Relaxed structures from a DFT study of interstitial Pt at the coherent twin boundary on (111) in Si (Fd-3m)

They can include metastable forms, forms that only their symmetry keeps from distorting, and reference structures, such as a clean host or a free molecule. Many lattices were held, and may come from another functional. Learned potentials proposed many of the starting structures, and made any amorphous part.

A periodic cell with the fault and a point defect at one site (1 Pt and 288 Si atoms), relaxed in r2SCAN:
289
Lattice="11.54 -6.6626 0 0 13.3252 0 0 0 37.7229" pbc="T T T"
Si 9.619 -3.335 0.001
Si 5.767 3.327 0.001
Si 0 6.66 -0.003
Si 3.846 6.66 -0.004
Si 7.693 6.66 -0.004
Si 1.923 9.995 0.001
Si 5.769 9.992 -0.003
Si 3.846 -0.002 2.349
Si 1.923 3.329 2.349
Si 0 13.323 2.349
Si 9.618 -3.334 2.354
Si 7.692 -0.002 2.35
Si 5.768 3.328 2.354
Si 9.617 3.329 2.35
Si 0 6.66 2.351
Si 3.846 6.66 2.35
Si 7.693 6.66 2.35
Si 1.923 9.993 2.353
Si 5.769 9.992 2.351
Si 1.923 -1.111 3.135
Si 5.769 -1.112 3.134
Si 9.616 -1.112 3.134
Si 0.001 2.218 3.135
Si 3.845 2.218 3.135
Si 7.693 2.219 3.134
Si 1.923 5.549 3.134
Si 5.77 5.55 3.134
Si 9.617 5.55 3.134
Si 0 8.881 3.134
Si 3.846 8.881 3.134
Si 7.693 8.881 3.134
Si 1.923 -1.112 5.489
Si 5.77 -1.112 5.488
Si 9.616 -1.112 5.488
Si 0.001 2.219 5.489
Si 3.846 2.219 5.489
Si 7.693 2.219 5.488
Si 1.923 5.55 5.488
Si 5.77 5.551 5.488
Si 9.617 5.551 5.488
Si 0 8.881 5.488
Si 3.847 8.881 5.488
Si 7.693 8.882 5.488
Si 9.617 -5.554 6.271
Si 7.693 -2.222 6.271
Si 1.923 1.109 6.273
Si 5.77 1.109 6.271
Si 9.617 1.109 6.271
Si 0 4.44 6.271
Si 3.847 4.44 6.271
Si 7.694 4.44 6.271
Si 1.923 7.771 6.271
Si 5.77 7.771 6.271
Si 0 11.103 6.271
Si 3.847 11.103 6.271
Si 9.617 -5.553 8.623
Si 3.847 -2.222 8.623
Si 7.693 -2.222 8.623
Si 1.923 1.109 8.624
Si 5.77 1.11 8.623
Si 9.617 1.109 8.623
Si 0 4.441 8.623
Si 3.847 4.441 8.623
Si 7.693 4.441 8.623
Si 1.923 7.772 8.623
Si 5.77 7.772 8.623
Si 0 11.103 8.623
Si 5.77 -3.332 9.41
Si 9.617 -3.332 9.41
Si 0 -0.001 9.41
Si 3.847 -0.001 9.409
Si 7.694 -0.001 9.41
Si 1.924 3.331 9.41
Si 5.771 3.331 9.41
Si 9.617 3.331 9.409
Si 0 6.662 9.41
Si 3.847 6.662 9.41
Si 7.694 6.662 9.409
Si 1.924 9.993 9.41
Si 5.771 -3.331 11.783
Si 9.617 -3.331 11.783
Si 0.001 0 11.782
Si 3.848 0 11.782
Si 7.694 0 11.782
Si 1.924 3.332 11.782
Si 5.771 3.332 11.784
Si 9.618 3.332 11.782
Si 0.001 6.663 11.783
Si 3.847 6.663 11.782
Si 7.694 6.663 11.782
Si 1.924 9.994 11.783
Si 9.618 -5.552 12.569
Si 3.847 -2.22 12.569
Si 7.694 -2.22 12.57
Si 1.924 1.111 12.568
Si 5.77 1.11 12.569
Si 9.617 1.111 12.568
Si 0.001 4.442 12.569
Si 3.847 4.442 12.569
Si 7.695 4.442 12.57
Si 1.924 7.773 12.57
Si 5.771 7.773 12.568
Si 0.001 11.105 12.569
Si 9.619 -5.551 14.921
Si 3.848 -2.219 14.921
Si 7.694 -2.219 14.922
Si 1.925 1.112 14.92
Si 5.771 1.112 14.921
Si 9.618 1.112 14.92
Si 0.002 4.443 14.921
Si 3.847 4.443 14.921
Si 7.695 4.444 14.922
Si 1.925 7.774 14.922
Si 5.771 7.775 14.92
Si 0.001 11.107 14.921
Si 7.695 -4.441 15.702
Si 1.925 -1.108 15.705
Si 5.771 -1.109 15.707
Si 9.619 -1.109 15.702
Si 0.002 2.222 15.705
Si 3.847 2.222 15.705
Si 7.694 2.222 15.702
Si 1.925 5.553 15.707
Si 5.771 5.554 15.702
Si 9.619 5.554 15.707
Si 0.001 8.885 15.702
Si 3.848 8.885 15.702
Si 7.696 -4.441 18.055
Si 1.925 -1.107 18.059
Si 5.771 -1.108 18.062
Si 9.62 -1.108 18.055
Si 0.003 2.222 18.059
Si 3.847 2.222 18.059
Si 7.694 2.222 18.055
Si 1.925 5.553 18.062
Si 5.77 5.554 18.055
Si 9.619 5.555 18.062
Si 0.001 8.887 18.055
Si 3.849 8.887 18.055
Si 5.773 -3.331 18.84
Si 9.619 -3.33 18.837
Si 0.003 0.003 18.848
Si 3.846 0.003 18.848
Si 7.697 0.001 18.84
Si 1.925 3.331 18.848
Si 5.771 3.333 18.837
Si 9.616 3.332 18.84
Si 0.001 6.667 18.84
Si 3.849 6.667 18.84
Si 7.692 6.664 18.84
Si 1.925 9.997 18.837
Si 5.775 -3.332 21.194
Si 9.62 -3.33 21.19
Si 0.004 0.004 21.204
Si 3.845 0.004 21.204
Si 7.699 0 21.193
Si 1.925 3.33 21.204
Si 5.77 3.333 21.19
Si 9.614 3.33 21.194
Si 0.001 6.669 21.193
Si 3.848 6.669 21.193
Si 7.69 6.663 21.194
Si 1.925 9.998 21.19
Si 3.852 -2.222 21.973
Si 7.699 -2.221 21.976
Si 1.924 1.112 22.009
Si 5.776 1.111 21.972
Si 9.618 1.112 21.986
Si 0 4.449 21.972
Si 3.849 4.449 21.972
Si 7.69 4.441 21.977
Si 11.537 4.44 21.973
Si 1.924 7.78 21.976
Si 5.771 7.775 21.986
Si 9.612 7.774 21.973
Si 9.608 -5.547 24.324
Si 7.7 -2.223 24.331
Si 11.533 -2.213 24.323
Si 5.781 1.116 24.323
Si 9.618 1.112 24.344
Si 3.856 4.45 24.323
Si 7.688 4.44 24.331
Si 1.924 7.781 24.33
Si 5.771 7.775 24.344
Si -0.001 11.095 24.323
Si 3.849 11.096 24.324
Si 1.924 1.112 24.375
Si 7.692 -4.439 25.129
Si 11.518 -4.428 25.111
Si 5.773 -1.11 25.092
Si 9.615 -1.109 25.129
Si 3.87 2.235 25.11
Si 7.696 2.223 25.129
Si 1.924 5.556 25.092
Si 5.773 5.554 25.129
Si 9.615 5.552 25.092
Si 0.001 8.882 25.129
Si 3.847 8.883 25.129
Si 1.924 12.19 25.11
Si 5.831 -1.142 27.436
Si 9.559 5.52 27.436
Si 1.926 5.622 27.436
Si 11.438 -4.38 27.454
Si 9.62 -1.108 27.486
Si 7.696 2.218 27.486
Si 11.535 2.22 27.487
Si 3.95 2.281 27.453
Si 5.769 5.556 27.486
Si 3.851 8.886 27.486
Si 7.69 8.88 27.487
Si 1.925 12.096 27.454
Pt 1.925 1.111 28.063
Si 9.575 -3.309 28.314
Si 3.979 -0.077 28.315
Si 7.705 0.003 28.271
Si 11.535 0.006 28.271
Si 9.613 3.322 28.271
Si 5.81 3.354 28.314
Si 1.922 3.485 28.314
Si 11.41 6.587 28.316
Si 3.855 6.672 28.271
Si 7.684 6.665 28.271
Si 1.922 9.947 28.314
Si 5.772 9.987 28.272
Si 7.693 -0.004 30.65
Si 9.613 3.332 30.65
Si 0.002 6.663 30.65
Si 3.844 6.663 30.65
Si 7.693 6.659 30.65
Si 5.773 -3.331 30.65
Si 9.613 -3.33 30.678
Si 3.879 -0.02 30.673
Si 5.773 3.332 30.678
Si 1.923 3.368 30.673
Si 11.507 6.643 30.674
Si 1.923 9.989 30.677
Si 1.923 -1.106 31.433
Si 9.619 -1.105 31.444
Si 0.004 2.217 31.433
Si 3.842 2.217 31.433
Si 7.698 2.215 31.444
Si 11.533 2.219 31.444
Si 5.767 5.558 31.444
Si 3.853 8.881 31.444
Si 7.689 8.878 31.444
Si 5.79 -1.123 31.469
Si 9.595 5.539 31.47
Si 1.923 5.575 31.469
Si 1.923 -1.111 33.788
Si 5.78 -1.118 33.815
Si 9.618 -1.11 33.798
Si 0 2.218 33.788
Si 3.845 2.218 33.788
Si 7.694 2.216 33.798
Si 11.536 2.219 33.798
Si 9.605 5.544 33.815
Si 1.923 5.562 33.815
Si 5.768 5.553 33.798
Si 3.849 8.881 33.798
Si 7.691 8.879 33.798
Si 7.701 -2.228 34.589
Si 1.923 1.108 34.576
Si 5.769 1.109 34.579
Si 9.616 1.108 34.586
Si 0 4.439 34.579
Si 3.846 4.439 34.579
Si 7.684 4.435 34.589
Si 1.923 7.781 34.589
Si 5.769 7.771 34.586
Si 9.617 7.771 34.579
Si 0 11.103 34.579
Si 3.846 11.103 34.579
Si 7.697 -2.226 36.941
Si 1.922 1.108 36.931
Si 5.769 1.109 36.934
Si 9.616 1.108 36.939
Si -0.001 4.438 36.934
Si 3.846 4.438 36.934
Si 7.688 4.437 36.941
Si 1.923 7.775 36.941
Si 5.769 7.771 36.939
Si 9.617 7.771 36.934
Si 0 11.102 36.934
Si 3.845 11.102 36.934
Si 3.846 -0.002 37.717
Si 7.692 -0.003 37.719
Si 1.923 3.328 37.717
Si 9.616 3.33 37.719
Si 0 13.323 37.717

A periodic cell with the fault and a point defect at one site (1 Pt and 288 Si atoms), relaxed in r2SCAN:
289
Lattice="11.54 -6.6626 0 0 13.3252 0 0 0 37.7229" pbc="T T T"
Si 9.607 -3.329 2.317
Si 3.848 -0.003 2.327
Si 7.693 -0.001 2.33
Si 11.538 -0.008 2.324
Si 1.923 3.331 2.327
Si 5.779 3.333 2.317
Si 9.617 3.33 2.33
Si 3.847 6.655 2.325
Si 7.692 6.661 2.33
Si 11.537 6.66 2.327
Si 1.923 9.981 2.316
Si 5.768 9.993 2.33
Si 11.528 -4.437 3.094
Si 5.771 -1.111 3.116
Si 9.615 -1.114 3.114
Si 3.857 2.225 3.094
Si 7.695 2.22 3.113
Si 5.771 5.549 3.114
Si 1.923 5.551 3.115
Si 9.614 5.551 3.116
Si -0.001 8.874 3.104
Si 3.846 8.874 3.104
Si 7.69 8.882 3.113
Si 1.923 12.201 3.094
Si 11.52 -4.437 5.443
Si 3.864 2.225 5.443
Si 1.922 12.168 5.443
Si 5.772 -1.112 5.471
Si 9.615 -1.117 5.471
Si 7.695 2.218 5.468
Si 11.537 2.204 5.455
Si 5.769 5.546 5.471
Si 1.922 5.553 5.471
Si 9.611 5.551 5.471
Si 3.846 8.867 5.456
Si 7.688 8.881 5.468
Si 1.922 1.088 6.114
Si 11.529 4.419 6.235
Si 3.855 11.081 6.236
Si 7.692 -2.225 6.259
Si 5.773 1.111 6.259
Si 9.615 1.104 6.255
Si 0.001 4.441 6.255
Si 3.843 4.441 6.255
Si 7.692 4.438 6.259
Si 1.922 7.773 6.259
Si 5.768 7.767 6.255
Si 9.61 7.774 6.259
Si 1.921 1.217 8.401
Si 9.586 -5.517 8.616
Si 7.685 -2.211 8.615
Si 11.536 -2.192 8.611
Si 5.795 1.145 8.617
Si 9.614 1.112 8.61
Si 11.521 4.415 8.582
Si 3.846 4.471 8.611
Si 7.696 4.452 8.615
Si 1.921 7.794 8.617
Si 5.767 7.774 8.61
Si 3.861 11.078 8.582
Si 3.917 -0.034 9.314
Si 11.464 6.628 9.314
Si 9.617 -3.302 9.407
Si 7.699 0.009 9.406
Si 11.538 0.022 9.405
Si 9.608 3.324 9.404
Si 1.921 3.366 9.381
Si 5.766 3.36 9.407
Si 3.843 6.685 9.405
Si 7.683 6.671 9.406
Si 1.921 10.019 9.404
Si 5.774 9.986 9.405
Pt 1.921 0.396 10.593
Si 9.616 -3.302 11.779
Si 7.699 0.009 11.781
Si 11.538 0.022 11.782
Si 9.608 3.324 11.782
Si 1.921 3.367 11.806
Si 5.766 3.36 11.78
Si 3.843 6.685 11.782
Si 7.683 6.671 11.781
Si 1.921 10.019 11.782
Si 5.774 9.986 11.782
Si 3.918 -0.034 11.872
Si 11.464 6.628 11.871
Si 9.586 -5.517 12.57
Si 7.685 -2.211 12.572
Si 11.535 -2.192 12.575
Si 5.796 1.146 12.57
Si 9.614 1.112 12.576
Si 11.521 4.416 12.604
Si 3.846 4.471 12.575
Si 7.696 4.452 12.572
Si 1.921 7.795 12.57
Si 5.767 7.775 12.576
Si 3.86 11.078 12.605
Si 1.922 1.217 12.786
Si 7.691 -2.225 14.927
Si 5.773 1.112 14.928
Si 9.615 1.104 14.932
Si 0.001 4.441 14.932
Si 3.842 4.441 14.932
Si 7.691 4.438 14.927
Si 1.921 7.773 14.928
Si 5.768 7.767 14.932
Si 9.61 7.774 14.928
Si 11.528 4.419 14.951
Si 3.854 11.082 14.951
Si 1.921 1.089 15.072
Si 11.519 -4.437 15.744
Si 5.771 -1.111 15.715
Si 9.614 -1.116 15.716
Si 3.863 2.226 15.744
Si 7.694 2.218 15.718
Si 11.536 2.204 15.731
Si 5.769 5.546 15.716
Si 1.921 5.553 15.715
Si 9.611 5.551 15.715
Si 3.846 8.867 15.731
Si 7.688 8.881 15.718
Si 1.921 12.169 15.744
Si 11.528 -4.437 18.093
Si 5.771 -1.111 18.071
Si 9.614 -1.113 18.072
Si 3.857 2.226 18.092
Si 7.694 2.22 18.074
Si 11.539 2.212 18.082
Si 5.77 5.55 18.072
Si 1.922 5.552 18.072
Si 9.614 5.552 18.071
Si 3.846 8.875 18.082
Si 7.69 8.883 18.074
Si 1.922 12.201 18.092
Si 9.607 -3.329 18.869
Si 3.848 -0.002 18.859
Si 7.693 -0.001 18.857
Si 11.538 -0.007 18.862
Si 1.922 3.332 18.859
Si 5.778 3.334 18.869
Si 9.617 3.33 18.857
Si 3.847 6.655 18.862
Si 7.692 6.662 18.857
Si 11.537 6.66 18.859
Si 1.922 9.981 18.87
Si 5.768 9.993 18.857
Si 9.612 -3.331 21.22
Si 3.848 -0.003 21.213
Si 7.694 -0.002 21.211
Si 1.924 3.33 21.213
Si 5.775 3.332 21.22
Si 9.617 3.33 21.211
Si 0 6.658 21.215
Si 3.847 6.658 21.215
Si 7.693 6.661 21.211
Si 1.924 9.987 21.221
Si 5.77 9.993 21.212
Si -0.001 13.322 21.213
Si 7.69 -2.221 21.999
Si 1.924 1.108 21.993
Si 5.771 1.108 21.996
Si 9.617 1.109 21.995
Si -0.001 4.438 21.999
Si 3.848 4.438 21.998
Si 7.697 4.442 21.999
Si 1.924 7.766 21.999
Si 5.77 7.771 21.995
Si 9.616 7.771 21.996
Si 0 11.101 21.997
Si 3.847 11.102 21.997
Si 1.925 1.108 24.347
Si 5.772 1.108 24.349
Si 9.618 1.108 24.348
Si 5.771 7.771 24.348
Si 9.617 7.77 24.35
Si 0.001 11.102 24.35
Si 3.848 11.102 24.35
Si 7.693 -2.222 24.352
Si 0.001 4.439 24.351
Si 3.848 4.439 24.351
Si 7.696 4.44 24.352
Si 1.925 7.768 24.352
Si 5.77 -1.112 25.134
Si 9.617 -1.113 25.131
Si 0.001 2.217 25.131
Si 3.848 2.218 25.131
Si 7.695 2.219 25.131
Si 1.924 5.548 25.134
Si 5.771 5.55 25.131
Si 9.619 5.55 25.134
Si 0.001 8.88 25.131
Si 3.848 8.88 25.131
Si 7.694 8.881 25.131
Si 1.925 12.212 25.13
Si 5.771 -1.113 27.484
Si 9.618 -1.113 27.483
Si 0.002 2.217 27.482
Si 3.848 2.218 27.482
Si 7.695 2.218 27.483
Si 1.925 5.549 27.484
Si 5.772 5.549 27.483
Si 9.619 5.549 27.484
Si 0.002 8.88 27.483
Si 3.849 8.88 27.483
Si 7.695 8.881 27.483
Si 1.925 12.212 27.482
Si 9.618 -3.334 28.268
Si 3.848 -0.003 28.269
Si 7.695 -0.003 28.269
Si 1.925 3.327 28.269
Si 5.771 3.328 28.269
Si 9.618 3.328 28.269
Si 0.001 6.659 28.269
Si 3.848 6.659 28.269
Si 7.695 6.66 28.269
Si 1.925 9.991 28.268
Si 5.772 9.991 28.269
Si 0.002 13.322 28.269
Si 9.618 -3.334 30.641
Si 3.847 -0.003 30.64
Si 7.695 -0.003 30.64
Si 1.924 3.327 30.64
Si 5.771 3.328 30.641
Si 9.618 3.328 30.641
Si 0.001 6.659 30.641
Si 3.848 6.659 30.641
Si 7.695 6.66 30.641
Si 1.925 9.991 30.641
Si 5.771 9.99 30.641
Si 0.002 13.322 30.641
Si 5.771 -1.113 31.425
Si 9.618 -1.113 31.427
Si 0.001 2.217 31.427
Si 3.848 2.217 31.427
Si 7.695 2.218 31.427
Si 1.925 5.548 31.425
Si 5.771 5.549 31.427
Si 9.618 5.549 31.425
Si 0.001 8.88 31.427
Si 3.848 8.88 31.427
Si 7.695 8.88 31.427
Si 1.925 12.211 31.427
Si 5.77 -1.113 33.776
Si 9.617 -1.113 33.778
Si 0.001 2.217 33.778
Si 3.847 2.217 33.778
Si 7.694 2.218 33.778
Si 1.924 5.547 33.776
Si 5.771 5.549 33.778
Si 9.618 5.549 33.776
Si 0.001 8.88 33.778
Si 3.847 8.88 33.778
Si 7.694 8.88 33.778
Si 1.924 12.211 33.779
Si 7.692 -2.223 34.558
Si 1.924 1.107 34.562
Si 5.771 1.107 34.56
Si 9.617 1.107 34.561
Si 0 4.438 34.558
Si 3.847 4.438 34.558
Si 7.696 4.44 34.558
Si 1.924 7.767 34.558
Si 5.771 7.77 34.561
Si 9.617 7.769 34.56
Si 0 11.101 34.56
Si 3.848 11.101 34.56
Si 7.69 -2.222 36.91
Si 1.923 1.107 36.916
Si 5.771 1.107 36.913
Si 9.617 1.108 36.915
Si -0.001 4.437 36.911
Si 3.848 4.437 36.911
Si 7.697 4.441 36.91
Si 1.923 7.765 36.91
Si 5.77 7.77 36.915
Si 9.616 7.77 36.913
Si 0 11.101 36.913
Si 3.847 11.101 36.913
Si 9.612 -3.332 37.689
Si 3.848 -0.004 37.697
Si 7.694 -0.003 37.698
Si 1.923 3.329 37.696
Si 5.775 3.331 37.689
Si 9.617 3.329 37.698
Si 0 6.657 37.694
Si 3.847 6.657 37.695
Si 7.693 6.66 37.698
Si 1.924 9.986 37.689
Si 5.77 9.992 37.698
Si -0.001 13.322 37.697

A periodic cell with the fault and a point defect at one site (1 Pt and 288 Si atoms), relaxed in r2SCAN:
289
Lattice="11.54 -6.6626 0 0 13.3252 0 0 0 37.7229" pbc="T T T"
Pt 3.997 2.344 0.667
Si 9.602 -3.337 2.342
Si 7.684 -0.01 2.345
Si 11.53 -0.008 2.343
Si 5.791 3.339 2.318
Si 9.608 3.323 2.343
Si 3.836 6.655 2.344
Si 7.684 6.656 2.342
Si 11.524 6.65 2.348
Si 1.913 9.98 2.342
Si 5.76 9.984 2.343
Si 3.822 -0.042 2.367
Si 1.879 3.323 2.359
Si 11.51 -4.459 3.139
Si 5.765 -1.123 3.132
Si 9.608 -1.119 3.13
Si 7.684 2.208 3.125
Si 11.53 2.21 3.127
Si 1.914 5.546 3.129
Si 5.756 5.545 3.124
Si 9.603 5.542 3.131
Si 3.837 8.875 3.13
Si 7.682 8.876 3.127
Si 1.895 12.191 3.141
Si 3.819 2.197 3.182
Si 11.529 -4.449 5.492
Si 5.765 -1.118 5.487
Si 9.611 -1.115 5.485
Si 3.848 2.221 5.526
Si 7.691 2.216 5.482
Si 11.535 2.216 5.484
Si 1.916 5.548 5.485
Si 5.766 5.55 5.481
Si 9.609 5.546 5.487
Si 3.841 8.878 5.485
Si 7.688 8.88 5.484
Si 1.913 12.205 5.493
Si 7.689 -2.226 6.271
Si 11.534 -2.226 6.27
Si 1.914 1.103 6.273
Si 5.775 1.102 6.276
Si 9.613 1.106 6.269
Si 3.843 4.449 6.276
Si 7.686 4.436 6.269
Si 11.53 4.435 6.275
Si 1.918 7.768 6.27
Si 5.766 7.769 6.269
Si 9.607 7.766 6.274
Si 3.841 11.098 6.27
Si 7.69 -2.225 8.624
Si 11.535 -2.225 8.623
Si 1.917 1.106 8.627
Si 5.768 1.105 8.628
Si 9.613 1.106 8.623
Si 3.842 4.441 8.628
Si 7.688 4.438 8.622
Si 11.533 4.436 8.626
Si 1.919 7.77 8.623
Si 5.766 7.77 8.622
Si 9.61 7.768 8.626
Si 3.842 11.1 8.623
Si 9.613 -3.335 9.411
Si 3.843 -0.005 9.411
Si 7.692 -0.005 9.413
Si 11.536 -0.004 9.411
Si 1.919 3.328 9.411
Si 5.766 3.328 9.412
Si 9.61 3.327 9.413
Si 3.843 6.662 9.413
Si 7.687 6.658 9.412
Si 11.534 6.658 9.413
Si 1.918 9.99 9.411
Si 5.766 9.991 9.411
Si 9.614 -3.333 11.785
Si 3.844 -0.002 11.785
Si 7.692 -0.002 11.786
Si 11.538 -0.002 11.785
Si 1.921 3.33 11.785
Si 5.768 3.33 11.785
Si 9.613 3.329 11.786
Si 3.845 6.662 11.786
Si 7.69 6.66 11.785
Si 11.537 6.66 11.786
Si 1.921 9.992 11.785
Si 5.768 9.992 11.785
Si 7.691 -2.223 12.572
Si 11.538 -2.223 12.572
Si 1.921 1.108 12.572
Si 5.768 1.108 12.572
Si 9.615 1.109 12.573
Si 3.844 4.44 12.572
Si 7.691 4.44 12.573
Si 11.537 4.439 12.572
Si 1.921 7.771 12.573
Si 5.768 7.772 12.573
Si 9.614 7.771 12.572
Si 3.844 11.102 12.572
Si 9.616 -5.553 14.925
Si 3.846 -2.222 14.925
Si 7.693 -2.221 14.925
Si 1.923 1.11 14.924
Si 5.769 1.11 14.924
Si 9.616 1.11 14.925
Si -0.001 4.441 14.925
Si 3.846 4.441 14.925
Si 7.692 4.441 14.925
Si 1.922 7.773 14.925
Si 5.769 7.773 14.925
Si -0.001 11.104 14.925
Si 7.692 -4.442 15.708
Si 1.922 -1.111 15.708
Si 5.769 -1.111 15.708
Si 9.616 -1.111 15.708
Si -0.001 2.22 15.708
Si 3.846 2.22 15.708
Si 7.692 2.22 15.708
Si 1.922 5.552 15.708
Si 5.769 5.552 15.708
Si 9.616 5.552 15.708
Si -0.001 8.883 15.709
Si 3.846 8.883 15.708
Si 7.693 -4.441 18.063
Si 1.923 -1.11 18.063
Si 5.77 -1.11 18.063
Si 9.617 -1.11 18.063
Si 0 2.221 18.063
Si 3.847 2.221 18.062
Si 7.693 2.221 18.063
Si 1.923 5.553 18.063
Si 5.77 5.552 18.063
Si 9.617 5.552 18.063
Si 0 8.884 18.063
Si 3.847 8.884 18.063
Si 5.77 -3.331 18.847
Si 9.616 -3.331 18.847
Si 0 0 18.847
Si 3.846 0 18.847
Si 7.693 0 18.847
Si 1.923 3.332 18.847
Si 5.77 3.332 18.847
Si 9.616 3.332 18.847
Si 0 6.663 18.847
Si 3.846 6.663 18.847
Si 7.693 6.663 18.847
Si 1.923 9.994 18.847
Si 5.771 -3.331 21.201
Si 9.617 -3.33 21.201
Si 0.001 0.001 21.201
Si 3.847 0.001 21.201
Si 7.694 0.001 21.201
Si 1.924 3.332 21.201
Si 5.77 3.332 21.202
Si 9.617 3.332 21.201
Si 0.001 6.664 21.201
Si 3.847 6.664 21.201
Si 7.694 6.664 21.201
Si 1.924 9.995 21.201
Si 9.617 -5.551 21.985
Si 3.847 -2.22 21.985
Si 7.694 -2.22 21.985
Si 1.924 1.112 21.986
Si 5.77 1.111 21.986
Si 9.617 1.111 21.986
Si 0 4.443 21.985
Si 3.847 4.443 21.986
Si 7.694 4.443 21.985
Si 1.924 7.774 21.985
Si 5.77 7.774 21.986
Si 0 11.105 21.985
Si 9.618 -5.551 24.34
Si 3.848 -2.22 24.339
Si 7.695 -2.219 24.34
Si 1.925 1.112 24.34
Si 5.771 1.112 24.34
Si 9.618 1.112 24.34
Si 0.001 4.444 24.339
Si 3.848 4.443 24.34
Si 7.695 4.443 24.339
Si 1.925 7.774 24.34
Si 5.771 7.774 24.34
Si 0.001 11.106 24.34
Si 7.694 -4.44 25.123
Si 1.925 -1.11 25.122
Si 5.771 -1.109 25.123
Si 9.618 -1.109 25.123
Si 0.001 2.223 25.122
Si 3.848 2.222 25.124
Si 7.694 2.223 25.123
Si 1.924 5.554 25.123
Si 5.771 5.553 25.123
Si 9.618 5.553 25.123
Si 0.001 8.885 25.123
Si 3.848 8.885 25.123
Si 7.695 -4.44 27.475
Si 1.927 -1.109 27.474
Si 5.772 -1.109 27.476
Si 9.619 -1.109 27.476
Si 0.002 2.224 27.474
Si 3.849 2.223 27.477
Si 7.695 2.223 27.476
Si 1.925 5.554 27.476
Si 5.772 5.553 27.476
Si 9.619 5.554 27.476
Si 0.002 8.885 27.475
Si 3.849 8.886 27.476
Si 5.772 -3.33 28.263
Si 9.618 -3.33 28.263
Si 0.005 0.003 28.257
Si 3.849 0.002 28.264
Si 7.695 0.002 28.261
Si 1.925 3.333 28.264
Si 5.771 3.333 28.266
Si 9.619 3.333 28.263
Si 0.002 6.664 28.263
Si 3.849 6.664 28.262
Si 7.695 6.665 28.263
Si 1.925 9.995 28.263
Si 5.773 -3.329 30.637
Si 9.619 -3.329 30.637
Si 0.01 0.006 30.628
Si 3.851 0.001 30.637
Si 7.694 0.004 30.634
Si 1.926 3.335 30.638
Si 5.772 3.333 30.64
Si 9.62 3.334 30.637
Si 0.002 6.665 30.637
Si 3.85 6.663 30.634
Si 7.697 6.665 30.636
Si 1.926 9.995 30.637
Si 7.696 -4.44 31.426
Si 1.928 -1.109 31.424
Si 5.774 -1.108 31.424
Si 9.617 -1.107 31.42
Si 0.004 2.224 31.424
Si 3.848 2.222 31.427
Si 7.697 2.224 31.426
Si 1.927 5.556 31.424
Si 5.774 5.555 31.425
Si 9.63 5.56 31.41
Si 0.003 8.885 31.426
Si 3.85 8.883 31.422
Si 7.694 -4.44 33.78
Si 1.927 -1.109 33.778
Si 5.774 -1.105 33.777
Si 9.612 -1.105 33.772
Si 0.003 2.224 33.778
Si 3.845 2.22 33.781
Si 7.694 2.222 33.779
Si 1.929 5.554 33.777
Si 5.771 5.553 33.778
Si 9.638 5.565 33.757
Si 0.002 8.884 33.78
Si 3.849 8.879 33.774
Si 3.853 -2.224 34.549
Si 11.538 -2.212 34.545
Si 7.717 4.457 34.524
Si 9.621 -5.546 34.562
Si 7.694 -2.219 34.564
Si 1.924 1.111 34.567
Si 5.766 1.115 34.567
Si 9.617 1.113 34.564
Si 3.848 4.436 34.564
Si 1.926 7.773 34.565
Si 5.772 7.773 34.564
Si 0.007 11.105 34.562
Si 9.628 -5.529 36.918
Si 7.691 -2.217 36.92
Si 11.501 -2.178 36.895
Si 1.891 1.096 36.922
Si 5.797 1.134 36.916
Si 9.607 1.114 36.92
Si 3.878 4.457 36.911
Si 7.828 4.522 36.864
Si 1.927 7.772 36.921
Si 5.767 7.767 36.92
Si 0.024 11.102 36.919
Si 3.862 11.064 36.899
Si 5.961 3.437 37.633
Si 9.615 -3.317 37.708
Si 3.828 -0.066 37.706
Si 7.689 -0.001 37.716
Si 11.535 0.022 37.709
Si 9.657 3.329 37.709
Si 1.837 3.356 37.695
Si 3.844 6.659 37.715
Si 7.71 6.702 37.709
Si 11.523 6.652 37.717
Si 1.936 9.989 37.708
Si 5.782 9.983 37.709
